Relaxed structures from a DFT study of imidazole adsorbed on bare Cu2O(111)

They can include metastable forms and reference structures, such as a clean host or a free molecule. Learned potentials proposed many of the starting structures, and made any amorphous part.

A slab (C3Cu64H4N2O32), relaxed in r2SCAN+rVV10 with the first 48 atoms held:
105
Lattice="11.9648 0 0 -5.9824 10.3618 0 0 0 30" pbc="T T F"
O 3.5 1.739 5
O 9.482 1.739 5
O 0.509 6.92 5
O 6.491 6.92 5
Cu -1.04 2.603 5.627
Cu 4.942 2.603 5.627
Cu -4.031 7.784 5.627
Cu 1.951 7.784 5.627
Cu 3.378 0.077 5.687
Cu 9.361 0.077 5.687
Cu 2.124 2.662 5.716
Cu 8.107 2.662 5.716
Cu 0.387 5.258 5.687
Cu 6.369 5.258 5.687
Cu -0.867 7.843 5.716
Cu 5.116 7.843 5.716
O 0.505 3.472 6.111
O 6.487 3.472 6.111
O -2.486 8.653 6.111
O 3.496 8.653 6.111
Cu -2.011 4.684 6.224
Cu 3.971 4.684 6.224
Cu -5.002 9.865 6.224
Cu 0.98 9.865 6.224
O -0.15 0.395 7.472
O 5.833 0.395 7.472
O -3.141 5.576 7.472
O 2.841 5.576 7.472
Cu 0.05 3.676 7.914
Cu 6.032 3.676 7.914
Cu -2.941 8.857 7.914
Cu 3.041 8.857 7.914
Cu 1.334 1.229 8.211
Cu 4.325 1.218 8.158
Cu 7.316 1.229 8.211
Cu 10.307 1.218 8.158
Cu -1.658 6.41 8.211
Cu 1.334 6.399 8.158
Cu 4.325 6.41 8.211
Cu 7.316 6.399 8.158
Cu 2.772 3.872 8.253
Cu 8.754 3.872 8.253
Cu -0.219 9.053 8.253
Cu 5.763 9.053 8.253
O 2.842 2.11 8.836
O 8.824 2.11 8.836
O -0.149 7.291 8.836
O 5.833 7.291 8.836
O -0.231 3.739 9.749
O 5.81 3.917 9.74
O 2.67 8.864 9.732
O -3.214 9.088 9.741
Cu -1.695 4.739 10.291
Cu -4.797 9.858 10.33
Cu 1.255 9.909 10.313
Cu -0.291 2.002 10.397
Cu 5.819 2.2 10.433
Cu 7.301 4.812 10.386
Cu -3.159 7.379 10.447
Cu 4.162 9.7 10.438
Cu -1.706 9.964 10.372
Cu 1.27 4.565 10.456
Cu 4.293 4.683 10.477
Cu 2.729 7.16 10.464
Cu 8.775 1.846 10.662
Cu 2.941 2.086 10.669
Cu -0.224 7.024 10.659
Cu 5.855 7.318 10.669
O 5.777 0.464 11.038
O 11.603 0.274 11.054
O -3.147 5.645 11.054
O 2.744 5.438 11.164
O 8.723 1.518 12.494
O 3.074 2.057 12.512
Cu 9.117 4.422 12.466
O -0.348 6.655 12.481
O 5.928 7.38 12.51
Cu 0.012 9.619 12.476
Cu 0.667 0.295 12.641
Cu 4.63 3.033 12.732
Cu 6.034 5.551 12.759
Cu 4.195 7.929 12.828
Cu 1.37 2.641 12.92
Cu 7.405 2.751 12.863
Cu -0.361 4.851 12.876
Cu -1.664 7.887 12.883
Cu -4.478 8.297 12.883
Cu 2.533 10.089 12.898
Cu 3.063 0.266 12.951
Cu 10.28 2.387 12.981
Cu 2.872 5.26 12.991
Cu 1.17 7.581 12.97
O 6.102 3.863 13.414
O -0.204 3.2 13.607
O 2.625 8.423 13.589
O -2.94 8.944 13.587
N 2.94 5.062 14.843
H 4.972 4.444 15.133
H 0.928 5.558 15.407
C 4.004 4.699 15.547
C 1.911 5.267 15.737
N 3.685 4.67 16.854
C 2.364 5.025 16.997
H 4.317 4.418 17.594
H 1.88 5.069 17.956

A slab (C3Cu64H4N2O32), relaxed in r2SCAN+rVV10 with the first 48 atoms held:
105
Lattice="11.9648 0 0 -5.9824 10.3618 0 0 0 30" pbc="T T F"
O 3.5 1.739 5
O 9.482 1.739 5
O 0.509 6.92 5
O 6.491 6.92 5
Cu -1.04 2.603 5.627
Cu 4.942 2.603 5.627
Cu -4.031 7.784 5.627
Cu 1.951 7.784 5.627
Cu 3.378 0.077 5.687
Cu 9.361 0.077 5.687
Cu 2.124 2.662 5.716
Cu 8.107 2.662 5.716
Cu 0.387 5.258 5.687
Cu 6.369 5.258 5.687
Cu -0.867 7.843 5.716
Cu 5.116 7.843 5.716
O 0.505 3.472 6.111
O 6.487 3.472 6.111
O -2.486 8.653 6.111
O 3.496 8.653 6.111
Cu -2.011 4.684 6.224
Cu 3.971 4.684 6.224
Cu -5.002 9.865 6.224
Cu 0.98 9.865 6.224
O -0.15 0.395 7.472
O 5.833 0.395 7.472
O -3.141 5.576 7.472
O 2.841 5.576 7.472
Cu 0.05 3.676 7.914
Cu 6.032 3.676 7.914
Cu -2.941 8.857 7.914
Cu 3.041 8.857 7.914
Cu 1.334 1.229 8.211
Cu 4.325 1.218 8.158
Cu 7.316 1.229 8.211
Cu 10.307 1.218 8.158
Cu -1.658 6.41 8.211
Cu 1.334 6.399 8.158
Cu 4.325 6.41 8.211
Cu 7.316 6.399 8.158
Cu 2.772 3.872 8.253
Cu 8.754 3.872 8.253
Cu -0.219 9.053 8.253
Cu 5.763 9.053 8.253
O 2.842 2.11 8.836
O 8.824 2.11 8.836
O -0.149 7.291 8.836
O 5.833 7.291 8.836
O 5.745 3.737 9.748
O -0.168 3.92 9.739
O -3.317 8.863 9.733
O 2.767 9.092 9.74
Cu 4.285 4.741 10.296
Cu -4.733 9.906 10.315
Cu 1.184 9.86 10.329
Cu 5.686 2.001 10.397
Cu -0.162 2.203 10.434
Cu 1.32 4.819 10.389
Cu 2.823 7.383 10.445
Cu -1.823 9.695 10.438
Cu 4.274 9.968 10.37
Cu 7.245 4.561 10.455
Cu -1.688 4.684 10.47
Cu -3.257 7.157 10.462
Cu 2.787 1.84 10.661
Cu 8.927 2.096 10.671
Cu 5.754 7.023 10.658
Cu -0.122 7.315 10.67
O -0.207 0.465 11.038
O 5.617 0.27 11.052
O 2.837 5.653 11.057
O 8.723 5.434 11.155
O 2.732 1.503 12.491
O 9.052 2.079 12.518
Cu 3.122 4.423 12.469
O 5.626 6.663 12.48
O -0.051 7.388 12.511
Cu 5.986 9.63 12.482
Cu 6.641 0.294 12.641
Cu -1.351 3.052 12.731
Cu 1.419 2.747 12.849
Cu 0.047 5.56 12.778
Cu -1.784 7.943 12.81
Cu 9.039 0.284 12.95
Cu 7.332 2.648 12.89
Cu 5.612 4.861 12.891
Cu 4.314 7.897 12.887
Cu 1.506 8.307 12.888
Cu -3.456 10.081 12.909
Cu 4.285 2.381 12.972
Cu 8.88 5.27 12.979
Cu 7.144 7.587 12.967
O 0.127 3.865 13.393
O 5.765 3.199 13.593
O -3.354 8.414 13.606
O 3.043 8.962 13.588
N 8.97 5.144 14.835
H 9.133 3.025 15.156
H -3.089 7.213 15.362
C 9.101 4.006 15.603
C -2.998 6.178 15.665
C 9.178 4.364 16.914
N -2.873 5.736 16.931
H -2.846 6.324 17.746
H 9.286 3.782 17.811

A slab (C3Cu64H4N2O32), relaxed in r2SCAN+rVV10 with the first 48 atoms held:
105
Lattice="11.9648 0 0 -5.9824 10.3618 0 0 0 30" pbc="T T F"
O 3.5 1.739 5
O 9.482 1.739 5
O 0.509 6.92 5
O 6.491 6.92 5
Cu -1.04 2.603 5.627
Cu 4.942 2.603 5.627
Cu -4.031 7.784 5.627
Cu 1.951 7.784 5.627
Cu 3.378 0.077 5.687
Cu 9.361 0.077 5.687
Cu 2.124 2.662 5.716
Cu 8.107 2.662 5.716
Cu 0.387 5.258 5.687
Cu 6.369 5.258 5.687
Cu -0.867 7.843 5.716
Cu 5.116 7.843 5.716
O 0.505 3.472 6.111
O 6.487 3.472 6.111
O -2.486 8.653 6.111
O 3.496 8.653 6.111
Cu -2.011 4.684 6.224
Cu 3.971 4.684 6.224
Cu -5.002 9.865 6.224
Cu 0.98 9.865 6.224
O -0.15 0.395 7.472
O 5.833 0.395 7.472
O -3.141 5.576 7.472
O 2.841 5.576 7.472
Cu 0.05 3.676 7.914
Cu 6.032 3.676 7.914
Cu -2.941 8.857 7.914
Cu 3.041 8.857 7.914
Cu 1.334 1.229 8.211
Cu 4.325 1.218 8.158
Cu 7.316 1.229 8.211
Cu 10.307 1.218 8.158
Cu -1.658 6.41 8.211
Cu 1.334 6.399 8.158
Cu 4.325 6.41 8.211
Cu 7.316 6.399 8.158
Cu 2.772 3.872 8.253
Cu 8.754 3.872 8.253
Cu -0.219 9.053 8.253
Cu 5.763 9.053 8.253
O 2.842 2.11 8.836
O 8.824 2.11 8.836
O -0.149 7.291 8.836
O 5.833 7.291 8.836
O 5.751 3.738 9.749
O -0.176 3.914 9.74
O -3.313 8.863 9.732
O 2.766 9.086 9.74
Cu 4.287 4.738 10.291
Cu -4.728 9.908 10.312
Cu 1.184 9.858 10.33
Cu 5.691 2.001 10.397
Cu -0.167 2.196 10.434
Cu 1.316 4.81 10.384
Cu 2.821 7.377 10.446
Cu -1.821 9.699 10.437
Cu 4.274 9.962 10.372
Cu 7.252 4.565 10.456
Cu -1.691 4.681 10.479
Cu -3.253 7.159 10.466
Cu 2.787 1.842 10.662
Cu 8.92 2.079 10.669
Cu 5.757 7.023 10.659
Cu -0.129 7.312 10.67
O -0.206 0.46 11.039
O 5.62 0.273 11.054
O 2.833 5.643 11.051
O 8.725 5.438 11.166
O 2.729 1.508 12.493
O 9.049 2.045 12.512
Cu 3.121 4.411 12.459
O 5.63 6.648 12.479
O -0.056 7.369 12.51
Cu 5.992 9.606 12.47
Cu 6.642 0.277 12.646
Cu -1.36 3.022 12.73
Cu 0.048 5.541 12.762
Cu -1.789 7.919 12.83
Cu 7.342 2.629 12.914
Cu 1.413 2.741 12.863
Cu 5.612 4.841 12.866
Cu 4.314 7.878 12.884
Cu 1.502 8.285 12.887
Cu -3.454 10.077 12.897
Cu 9.039 0.254 12.953
Cu 4.286 2.378 12.978
Cu 8.824 5.233 12.991
Cu 7.15 7.57 12.973
O 0.109 3.852 13.416
O 5.768 3.191 13.6
O -3.359 8.412 13.589
O 3.039 8.934 13.591
N 8.876 4.992 14.839
H -1.039 4.436 15.136
H 6.836 5.379 15.391
C -2.021 4.64 15.544
C 7.826 5.118 15.725
N -2.358 4.542 16.844
C 8.271 4.839 16.981
H -1.728 4.282 17.583
H 7.771 4.819 17.931

A slab (C3Cu64H4N2O32), relaxed in r2SCAN+rVV10 with the first 48 atoms held:
105
Lattice="11.9648 0 0 -5.9824 10.3618 0 0 0 30" pbc="T T F"
O 3.5 1.739 5
O 9.482 1.739 5
O 0.509 6.92 5
O 6.491 6.92 5
Cu -1.04 2.603 5.627
Cu 4.942 2.603 5.627
Cu -4.031 7.784 5.627
Cu 1.951 7.784 5.627
Cu 3.378 0.077 5.687
Cu 9.361 0.077 5.687
Cu 2.124 2.662 5.716
Cu 8.107 2.662 5.716
Cu 0.387 5.258 5.687
Cu 6.369 5.258 5.687
Cu -0.867 7.843 5.716
Cu 5.116 7.843 5.716
O 0.505 3.472 6.111
O 6.487 3.472 6.111
O -2.486 8.653 6.111
O 3.496 8.653 6.111
Cu -2.011 4.684 6.224
Cu 3.971 4.684 6.224
Cu -5.002 9.865 6.224
Cu 0.98 9.865 6.224
O -0.15 0.395 7.472
O 5.833 0.395 7.472
O -3.141 5.576 7.472
O 2.841 5.576 7.472
Cu 0.05 3.676 7.914
Cu 6.032 3.676 7.914
Cu -2.941 8.857 7.914
Cu 3.041 8.857 7.914
Cu 1.334 1.229 8.211
Cu 4.325 1.218 8.158
Cu 7.316 1.229 8.211
Cu 10.307 1.218 8.158
Cu -1.658 6.41 8.211
Cu 1.334 6.399 8.158
Cu 4.325 6.41 8.211
Cu 7.316 6.399 8.158
Cu 2.772 3.872 8.253
Cu 8.754 3.872 8.253
Cu -0.219 9.053 8.253
Cu 5.763 9.053 8.253
O 2.842 2.11 8.836
O 8.824 2.11 8.836
O -0.149 7.291 8.836
O 5.833 7.291 8.836
O -0.233 3.738 9.749
O 5.811 3.918 9.741
O 2.669 8.865 9.732
O -3.215 9.09 9.74
Cu -1.696 4.739 10.293
Cu -4.798 9.859 10.33
Cu 1.255 9.91 10.313
Cu -0.292 2.002 10.398
Cu 5.818 2.202 10.434
Cu 7.302 4.814 10.386
Cu -3.16 7.381 10.446
Cu 4.161 9.7 10.439
Cu -1.707 9.966 10.371
Cu 1.268 4.564 10.454
Cu 4.293 4.683 10.477
Cu 2.728 7.16 10.463
Cu 8.771 1.848 10.663
Cu 2.94 2.085 10.669
Cu -0.224 7.024 10.659
Cu 5.855 7.317 10.669
O 5.777 0.465 11.038
O 11.602 0.273 11.055
O -3.147 5.647 11.053
O 2.742 5.437 11.161
O 8.717 1.522 12.495
O 3.072 2.057 12.512
Cu 9.111 4.425 12.468
O -0.349 6.657 12.481
O 5.929 7.379 12.51
Cu 0.009 9.621 12.476
Cu 0.666 0.293 12.642
Cu 4.626 3.035 12.736
Cu 6.034 5.551 12.763
Cu 4.195 7.931 12.824
Cu 1.367 2.641 12.919
Cu 7.399 2.755 12.867
Cu -0.363 4.851 12.874
Cu -1.664 7.888 12.884
Cu -4.477 8.297 12.884
Cu 2.531 10.092 12.896
Cu 3.062 0.266 12.953
Cu 10.275 2.389 12.98
Cu 2.857 5.257 12.988
Cu 1.17 7.584 12.967
O 6.095 3.864 13.422
O -0.207 3.2 13.605
O 2.626 8.425 13.585
O -2.94 8.944 13.589
N 2.921 5.071 14.841
H 4.955 4.465 15.14
H 0.908 5.571 15.398
C 3.987 4.724 15.55
C 1.892 5.29 15.732
N 3.669 4.719 16.859
C 2.348 5.073 16.996
H 4.303 4.485 17.603
H 1.865 5.136 17.954

A slab (C3Cu64H4N2O32), relaxed in r2SCAN+rVV10 with the first 48 atoms held:
105
Lattice="11.9648 0 0 -5.9824 10.3618 0 0 0 30" pbc="T T F"
O 3.5 1.739 5
O 9.482 1.739 5
O 0.509 6.92 5
O 6.491 6.92 5
Cu -1.04 2.603 5.627
Cu 4.942 2.603 5.627
Cu -4.031 7.784 5.627
Cu 1.951 7.784 5.627
Cu 3.378 0.077 5.687
Cu 9.361 0.077 5.687
Cu 2.124 2.662 5.716
Cu 8.107 2.662 5.716
Cu 0.387 5.258 5.687
Cu 6.369 5.258 5.687
Cu -0.867 7.843 5.716
Cu 5.116 7.843 5.716
O 0.505 3.472 6.111
O 6.487 3.472 6.111
O -2.486 8.653 6.111
O 3.496 8.653 6.111
Cu -2.011 4.684 6.224
Cu 3.971 4.684 6.224
Cu -5.002 9.865 6.224
Cu 0.98 9.865 6.224
O -0.15 0.395 7.472
O 5.833 0.395 7.472
O -3.141 5.576 7.472
O 2.841 5.576 7.472
Cu 0.05 3.676 7.914
Cu 6.032 3.676 7.914
Cu -2.941 8.857 7.914
Cu 3.041 8.857 7.914
Cu 1.334 1.229 8.211
Cu 4.325 1.218 8.158
Cu 7.316 1.229 8.211
Cu 10.307 1.218 8.158
Cu -1.658 6.41 8.211
Cu 1.334 6.399 8.158
Cu 4.325 6.41 8.211
Cu 7.316 6.399 8.158
Cu 2.772 3.872 8.253
Cu 8.754 3.872 8.253
Cu -0.219 9.053 8.253
Cu 5.763 9.053 8.253
O 2.842 2.11 8.836
O 8.824 2.11 8.836
O -0.149 7.291 8.836
O 5.833 7.291 8.836
O -0.219 3.937 9.736
O -3.293 8.803 9.736
O 2.773 9.104 9.741
O 5.779 3.747 9.753
Cu 4.303 4.728 10.296
Cu -4.698 9.879 10.296
Cu 1.184 9.876 10.311
Cu 5.705 2.009 10.395
Cu -0.184 2.213 10.421
Cu 1.296 4.812 10.363
Cu 2.829 7.388 10.428
Cu -1.816 9.679 10.436
Cu 4.29 9.973 10.361
Cu 7.272 4.561 10.503
Cu -1.725 4.676 10.539
Cu -3.251 7.108 10.518
Cu 2.749 1.857 10.658
Cu 8.917 2.076 10.666
Cu 5.765 7.034 10.662
Cu -0.082 7.303 10.667
O 5.615 0.28 11.047
O -0.173 0.464 10.999
O 2.834 5.643 11
O 8.715 5.413 11.308
Cu 5.988 9.615 12.443
O 2.649 1.546 12.485
O 9.02 2.037 12.508
Cu 3.04 4.459 12.459
O 5.645 6.659 12.484
O 0.044 7.351 12.505
Cu 6.638 0.192 12.639
Cu -1.369 3.008 12.699
Cu -1.689 7.944 12.748
Cu 7.275 2.595 12.824
Cu 5.588 4.842 12.836
Cu 0.147 5.524 12.763
Cu -3.446 10.099 12.825
Cu 1.353 2.774 12.913
Cu 7.183 7.581 12.938
Cu 4.347 7.884 12.924
Cu 1.581 8.269 12.924
Cu 9.04 0.252 12.962
Cu 4.208 2.406 12.953
Cu 8.414 5.074 13.132
O -3.281 8.421 13.448
O 5.719 3.173 13.546
O 0.041 3.866 13.485
O 3.092 8.95 13.641
H 9.13 3.271 14.852
C 9.053 4.341 14.98
H -0.868 4.829 15.17
C 7.939 5.159 15.236
H 6.902 4.856 15.252
N -1.827 5.093 15.387
C -2.303 6.294 15.808
N -3.612 6.368 15.757
H -1.648 7.091 16.125

A slab (C3Cu64H4N2O32), relaxed in r2SCAN+rVV10 with the first 48 atoms held:
105
Lattice="11.9648 0 0 -5.9824 10.3618 0 0 0 30" pbc="T T F"
O 3.5 1.739 5
O 9.482 1.739 5
O 0.509 6.92 5
O 6.491 6.92 5
Cu -1.04 2.603 5.627
Cu 4.942 2.603 5.627
Cu -4.031 7.784 5.627
Cu 1.951 7.784 5.627
Cu 3.378 0.077 5.687
Cu 9.361 0.077 5.687
Cu 2.124 2.662 5.716
Cu 8.107 2.662 5.716
Cu 0.387 5.258 5.687
Cu 6.369 5.258 5.687
Cu -0.867 7.843 5.716
Cu 5.116 7.843 5.716
O 0.505 3.472 6.111
O 6.487 3.472 6.111
O -2.486 8.653 6.111
O 3.496 8.653 6.111
Cu -2.011 4.684 6.224
Cu 3.971 4.684 6.224
Cu -5.002 9.865 6.224
Cu 0.98 9.865 6.224
O -0.15 0.395 7.472
O 5.833 0.395 7.472
O -3.141 5.576 7.472
O 2.841 5.576 7.472
Cu 0.05 3.676 7.914
Cu 6.032 3.676 7.914
Cu -2.941 8.857 7.914
Cu 3.041 8.857 7.914
Cu 1.334 1.229 8.211
Cu 4.325 1.218 8.158
Cu 7.316 1.229 8.211
Cu 10.307 1.218 8.158
Cu -1.658 6.41 8.211
Cu 1.334 6.399 8.158
Cu 4.325 6.41 8.211
Cu 7.316 6.399 8.158
Cu 2.772 3.872 8.253
Cu 8.754 3.872 8.253
Cu -0.219 9.053 8.253
Cu 5.763 9.053 8.253
O 2.842 2.11 8.836
O 8.824 2.11 8.836
O -0.149 7.291 8.836
O 5.833 7.291 8.836
O -0.323 3.685 9.732
O 5.759 3.909 9.74
O 2.757 8.92 9.749
O -3.163 9.1 9.74
Cu -1.737 4.731 10.313
Cu 4.176 4.678 10.331
Cu 1.294 9.921 10.293
Cu 5.813 2.2 10.447
Cu 1.169 4.52 10.438
Cu 7.266 4.785 10.372
Cu 2.699 7.184 10.397
Cu -3.156 7.383 10.434
Cu -1.673 9.995 10.387
Cu -0.263 1.98 10.463
Cu 4.258 9.746 10.453
Cu -4.681 9.864 10.477
Cu 8.749 1.843 10.659
Cu 2.864 2.137 10.669
Cu -0.202 7.03 10.663
Cu 5.93 7.267 10.669
O -3.197 5.646 11.038
O 5.825 0.467 11.055
O 2.629 5.455 11.054
O 11.716 0.257 11.16
O 8.625 1.475 12.481
O 2.936 2.2 12.51
Cu 8.983 4.439 12.475
O -0.258 6.705 12.495
O 6.061 7.239 12.512
Cu 0.139 9.605 12.468
Cu 3.654 5.474 12.643
Cu -4.349 8.217 12.736
Cu 3.04 0.371 12.762
Cu 1.203 2.752 12.825
Cu 7.309 2.706 12.883
Cu 4.495 3.117 12.883
Cu -0.461 4.913 12.896
Cu 4.357 7.822 12.92
Cu -1.576 7.937 12.866
Cu 2.628 10.031 12.875
Cu 11.826 0.08 12.987
Cu 10.143 2.402 12.967
Cu 6.05 5.447 12.951
Cu 1.301 7.57 12.981
O -2.881 9.046 13.422
O -0.366 3.246 13.585
O 6.033 3.764 13.587
O 2.783 8.381 13.607
N 5.901 10.252 14.84
H -4.03 9.646 15.143
H 9.87 0.393 15.392
C -5 9.903 15.551
C 10.852 0.108 15.728
N -5.321 9.894 16.859
C 5.322 10.249 16.993
H -4.689 9.658 17.604
H 4.836 10.31 17.95

A slab (C3Cu64H4N2O32), relaxed in r2SCAN+rVV10 with the first 48 atoms held:
105
Lattice="11.9648 0 0 -5.9824 10.3618 0 0 0 30" pbc="T T F"
O 3.5 1.739 5
O 9.482 1.739 5
O 0.509 6.92 5
O 6.491 6.92 5
Cu -1.04 2.603 5.627
Cu 4.942 2.603 5.627
Cu -4.031 7.784 5.627
Cu 1.951 7.784 5.627
Cu 3.378 0.077 5.687
Cu 9.361 0.077 5.687
Cu 2.124 2.662 5.716
Cu 8.107 2.662 5.716
Cu 0.387 5.258 5.687
Cu 6.369 5.258 5.687
Cu -0.867 7.843 5.716
Cu 5.116 7.843 5.716
O 0.505 3.472 6.111
O 6.487 3.472 6.111
O -2.486 8.653 6.111
O 3.496 8.653 6.111
Cu -2.011 4.684 6.224
Cu 3.971 4.684 6.224
Cu -5.002 9.865 6.224
Cu 0.98 9.865 6.224
O -0.15 0.395 7.472
O 5.833 0.395 7.472
O -3.141 5.576 7.472
O 2.841 5.576 7.472
Cu 0.05 3.676 7.914
Cu 6.032 3.676 7.914
Cu -2.941 8.857 7.914
Cu 3.041 8.857 7.914
Cu 1.334 1.229 8.211
Cu 4.325 1.218 8.158
Cu 7.316 1.229 8.211
Cu 10.307 1.218 8.158
Cu -1.658 6.41 8.211
Cu 1.334 6.399 8.158
Cu 4.325 6.41 8.211
Cu 7.316 6.399 8.158
Cu 2.772 3.872 8.253
Cu 8.754 3.872 8.253
Cu -0.219 9.053 8.253
Cu 5.763 9.053 8.253
O 2.842 2.11 8.836
O 8.824 2.11 8.836
O -0.149 7.291 8.836
O 5.833 7.291 8.836
O -0.326 3.675 9.733
O 5.759 3.911 9.74
O 2.756 8.915 9.749
O -3.162 9.102 9.738
Cu -1.738 4.723 10.314
Cu 4.175 4.677 10.328
Cu 1.296 9.92 10.294
Cu 5.813 2.201 10.445
Cu 1.166 4.51 10.438
Cu 7.266 4.788 10.369
Cu 2.695 7.179 10.398
Cu -3.155 7.384 10.433
Cu -1.672 10 10.387
Cu -0.267 1.97 10.465
Cu 4.255 9.739 10.459
Cu -4.682 9.863 10.473
Cu 8.745 1.839 10.658
Cu 2.871 2.132 10.67
Cu -0.202 7.021 10.661
Cu 5.935 7.274 10.671
O -3.195 5.645 11.035
O 5.829 0.47 11.053
O 2.625 5.448 11.051
O 11.713 0.249 11.163
O 8.615 1.476 12.48
O 2.941 2.204 12.512
Cu 8.969 4.443 12.477
O -0.259 6.684 12.49
O 6.061 7.256 12.518
Cu 0.131 9.6 12.465
Cu 3.653 5.476 12.638
Cu -4.342 8.228 12.733
Cu 3.037 0.375 12.778
Cu 1.205 2.759 12.804
Cu -1.572 7.926 12.849
Cu 7.304 2.711 12.887
Cu 4.497 3.124 12.884
Cu -0.467 4.899 12.901
Cu 6.051 5.46 12.949
Cu 4.344 7.828 12.893
Cu 2.62 10.036 12.893
Cu 11.874 0.083 12.988
Cu 10.132 2.401 12.965
Cu 1.295 7.56 12.972
O -2.865 9.043 13.393
O -0.365 3.231 13.599
O 6.034 3.777 13.587
O 2.775 8.374 13.595
N -5.966 10.333 14.844
H 6.17 8.218 15.184
H -0.079 2.045 15.353
C 6.136 9.202 15.621
C 0.017 1.013 15.665
N 0.149 0.582 16.934
C 6.22 9.571 16.929
H 0.178 1.176 17.744
H 6.333 8.997 17.831

A slab (C3Cu64H4N2O32), relaxed in r2SCAN+rVV10 with the first 48 atoms held:
105
Lattice="11.9648 0 0 -5.9824 10.3618 0 0 0 30" pbc="T T F"
O 3.5 1.739 5
O 9.482 1.739 5
O 0.509 6.92 5
O 6.491 6.92 5
Cu -1.04 2.603 5.627
Cu 4.942 2.603 5.627
Cu -4.031 7.784 5.627
Cu 1.951 7.784 5.627
Cu 3.378 0.077 5.687
Cu 9.361 0.077 5.687
Cu 2.124 2.662 5.716
Cu 8.107 2.662 5.716
Cu 0.387 5.258 5.687
Cu 6.369 5.258 5.687
Cu -0.867 7.843 5.716
Cu 5.116 7.843 5.716
O 0.505 3.472 6.111
O 6.487 3.472 6.111
O -2.486 8.653 6.111
O 3.496 8.653 6.111
Cu -2.011 4.684 6.224
Cu 3.971 4.684 6.224
Cu -5.002 9.865 6.224
Cu 0.98 9.865 6.224
O -0.15 0.395 7.472
O 5.833 0.395 7.472
O -3.141 5.576 7.472
O 2.841 5.576 7.472
Cu 0.05 3.676 7.914
Cu 6.032 3.676 7.914
Cu -2.941 8.857 7.914
Cu 3.041 8.857 7.914
Cu 1.334 1.229 8.211
Cu 4.325 1.218 8.158
Cu 7.316 1.229 8.211
Cu 10.307 1.218 8.158
Cu -1.658 6.41 8.211
Cu 1.334 6.399 8.158
Cu 4.325 6.41 8.211
Cu 7.316 6.399 8.158
Cu 2.772 3.872 8.253
Cu 8.754 3.872 8.253
Cu -0.219 9.053 8.253
Cu 5.763 9.053 8.253
O 2.842 2.11 8.836
O 8.824 2.11 8.836
O -0.149 7.291 8.836
O 5.833 7.291 8.836
O -0.321 3.682 9.732
O 5.758 3.912 9.74
O -3.165 9.094 9.74
O 2.758 8.916 9.75
Cu -1.736 4.726 10.312
Cu 4.173 4.679 10.325
Cu 1.297 9.917 10.297
Cu 5.813 2.202 10.443
Cu 1.17 4.518 10.44
Cu 7.268 4.782 10.374
Cu 2.701 7.181 10.401
Cu -3.158 7.379 10.442
Cu -1.674 9.993 10.382
Cu -0.263 1.977 10.464
Cu 4.259 9.741 10.457
Cu -4.681 9.86 10.478
Cu 8.746 1.851 10.659
Cu 2.867 2.127 10.67
Cu -0.205 7.023 10.662
Cu 5.942 7.263 10.668
O 5.826 0.468 11.045
O -3.195 5.64 11.042
O 2.628 5.454 11.059
O 11.716 0.254 11.161
O 8.616 1.483 12.478
O 2.942 2.18 12.512
Cu 8.99 4.43 12.475
O -0.257 6.69 12.493
O 6.064 7.228 12.511
Cu 0.104 9.604 12.464
Cu 3.658 5.439 12.644
Cu 3.048 0.353 12.771
Cu 1.209 2.738 12.822
Cu -4.357 8.214 12.771
Cu 7.301 2.709 12.891
Cu 4.496 3.097 12.898
Cu -0.455 4.897 12.898
Cu 4.345 7.805 12.869
Cu -1.579 7.92 12.865
Cu 2.609 10.036 12.853
Cu 11.798 0.057 12.988
Cu 10.142 2.393 12.977
Cu 6.048 5.44 12.961
Cu 1.292 7.572 12.977
O -2.875 9.031 13.418
O -0.358 3.23 13.585
O 6.026 3.76 13.605
O 2.784 8.383 13.592
N 5.847 10.213 14.839
H 3.972 9.247 15.237
H 1.788 0.687 15.295
C 4.906 9.661 15.594
C 0.892 0.227 15.678
N 5.301 9.675 16.881
C -5.42 10.257 16.956
H 4.768 9.308 17.65
H 1.087 0.015 17.887
